Relaxed point defects in Ag2CdSiSe3S (Cm)

Each is one defect in a periodic cell, named by the atoms that it adds and removes. Nearby atoms may have rearranged, and its site needn't be the most stable one. Unless it was free, the lattice is the bulk crystal's, which may come from another functional.

N in place of one Se atom (Ag12Cd6NS6Se17Si6, charge +1), loosely relaxed in HSE06:
48
Lattice="3.9692 8.1486 -5.9284 4.0808 8.1486 5.9443 8.05 -8.1486 0.016" pbc="T T T"
S 11.823 0.076 -4.164
S 7.837 4.097 -4.236
Cd 6.075 0.046 -3.006
Cd 10.08 3.718 -2.961
Si 6.112 4.091 -2.995
Si 10.109 0.285 -2.867
Cd 6.016 8.159 -2.91
N 10.074 1.698 -1.951
Se 6.069 -2.34 -1.726
Se 2.049 1.824 -1.676
Se 10.131 6.244 -1.7
Se 9.984 -1.671 -1.61
Se 14.058 5.893 -1.621
Se 9.983 9.888 -1.595
Se 6.177 2.307 -1.539
Se 5.984 5.852 -1.541
Se 5.856 10.475 -1.524
Ag 8.626 2.274 -0.444
Ag 11.442 2.348 -0.385
Ag 8.042 -6.259 0.014
Ag 4.028 -2.156 -0.027
Ag 4.032 2.099 0.013
Ag 8.113 6.223 -0.03
Ag 12.008 10.367 0.012
Ag 7.962 -1.84 0.089
Ag 3.863 6.023 0.097
Ag 12.024 6.059 0.134
Ag 7.92 10.05 0.052
Ag 7.957 14.487 0.094
Se 4.362 8.269 1.436
Se 8.325 -4.064 1.525
Se 8.322 3.99 1.467
S 11.865 3.952 1.54
Se 8.388 12.238 1.547
Se 4.286 -0.035 1.563
S 7.823 0.155 1.593
Se 12.425 8.245 1.583
S 3.793 4.039 1.672
S 7.898 8.116 1.668
Cd 10.109 -0.028 2.833
Si 10.163 3.993 2.842
Si 6.152 -0.043 2.886
Si 2.067 4.073 2.918
Cd 14.138 4.159 2.937
Si 6.134 8.152 2.869
Cd 6.038 4.02 2.96
Se 10.105 2.234 4.281
Se 6.049 6.357 4.3

N in place of one Se atom (Ag12Cd6NS6Se17Si6, atomic moments summing to 0.8 μB), loosely relaxed in HSE06:
48
Lattice="3.9692 8.1486 -5.9284 4.0808 8.1486 5.9443 8.05 -8.1486 0.016" pbc="T T T"
S 11.812 0.088 -4.184
S 7.826 4.098 -4.246
Cd 10.068 3.721 -2.973
Si 6.111 4.089 -2.988
Si 10.108 0.268 -2.871
Cd 6.01 8.146 -2.94
N 10.078 1.697 -1.963
Se 6.052 -2.316 -1.711
Se 2.058 1.84 -1.68
Se 10.119 6.233 -1.703
Se 10.013 -1.673 -1.612
Se 6.201 2.287 -1.557
Se 5.988 5.86 -1.565
Se 14.077 5.901 -1.611
Se 9.974 9.89 -1.6
Se 5.842 10.454 -1.545
Ag 8.621 2.245 -0.434
Ag 11.468 2.315 -0.367
Ag 8.062 -6.239 0.009
Ag 4.011 -2.158 -0.019
Ag 4.063 2.097 0.013
Ag 8.106 6.221 -0.012
Ag 7.912 10.064 0.05
Ag 12.011 10.358 0.009
Ag 7.997 -1.847 0.094
Ag 3.893 6.026 0.119
Ag 12.035 6.069 0.134
Ag 7.999 14.468 0.108
Se 4.342 8.274 1.446
Se 8.325 -4.057 1.529
Se 8.326 3.993 1.474
Se 4.293 -0.032 1.556
S 7.818 0.144 1.598
S 11.862 3.967 1.552
Se 12.419 8.253 1.587
Se 8.382 12.235 1.557
S 3.778 4.03 1.676
S 7.874 8.125 1.657
Si 6.15 -0.053 2.9
Cd 10.089 -0.024 2.852
Cd 6.041 4.015 2.94
Si 10.161 4.021 2.856
Si 2.057 4.082 2.932
Cd 14.119 4.177 2.938
Si 6.121 8.164 2.877
Cd 10.131 8.173 2.932
Se 10.107 2.25 4.278
Se 6.044 6.349 4.267

N in place of one Se atom (Ag12Cd6NS6Se17Si6, charge -1), loosely relaxed in HSE06:
48
Lattice="3.9692 8.1486 -5.9284 4.0808 8.1486 5.9443 8.05 -8.1486 0.016" pbc="T T T"
S 11.8 0.077 -4.206
S 7.833 4.078 -4.235
Si 6.097 4.086 -3.009
Cd 6.01 8.19 -2.986
Si 10.104 0.295 -2.85
Cd 10.066 3.644 -2.859
N 10.051 1.668 -1.924
Se 6.018 -2.289 -1.71
Se 2.019 1.845 -1.702
Se 10.096 6.233 -1.727
Se 10.026 -1.697 -1.642
Se 6.119 2.298 -1.597
Se 6.004 5.888 -1.612
Se 14.085 5.908 -1.632
Se 10.021 9.894 -1.644
Se 5.902 10.466 -1.575
Ag 8.501 1.825 -0.307
Ag 11.487 2.181 -0.292
Ag 8.042 -6.221 0.029
Ag 3.98 -2.2 0.002
Ag 8.001 -1.912 0.036
Ag 4.016 2.144 -0.011
Ag 8.089 6.196 0.004
Ag 7.954 10.074 0.012
Ag 12.01 10.315 0.049
Ag 3.919 6.012 0.067
Ag 12.028 6.032 0.09
Ag 8.004 14.475 0.091
Se 8.357 3.959 1.431
Se 4.345 8.25 1.431
Se 4.308 -0.018 1.51
Se 8.377 12.242 1.519
Se 8.316 -4.056 1.57
S 7.846 0.071 1.584
S 11.847 3.972 1.563
S 7.874 8.137 1.629
Se 12.426 8.192 1.567
S 3.811 4.052 1.652
Si 6.15 -0.059 2.873
Cd 10.117 0.003 2.865
Cd 6.109 4.036 2.889
Si 10.147 4.049 2.853
Si 2.091 4.078 2.916
Cd 14.107 4.184 2.897
Si 6.13 8.175 2.858
Cd 10.148 8.196 2.909
Se 6.05 6.359 4.247
Se 10.1 2.274 4.281
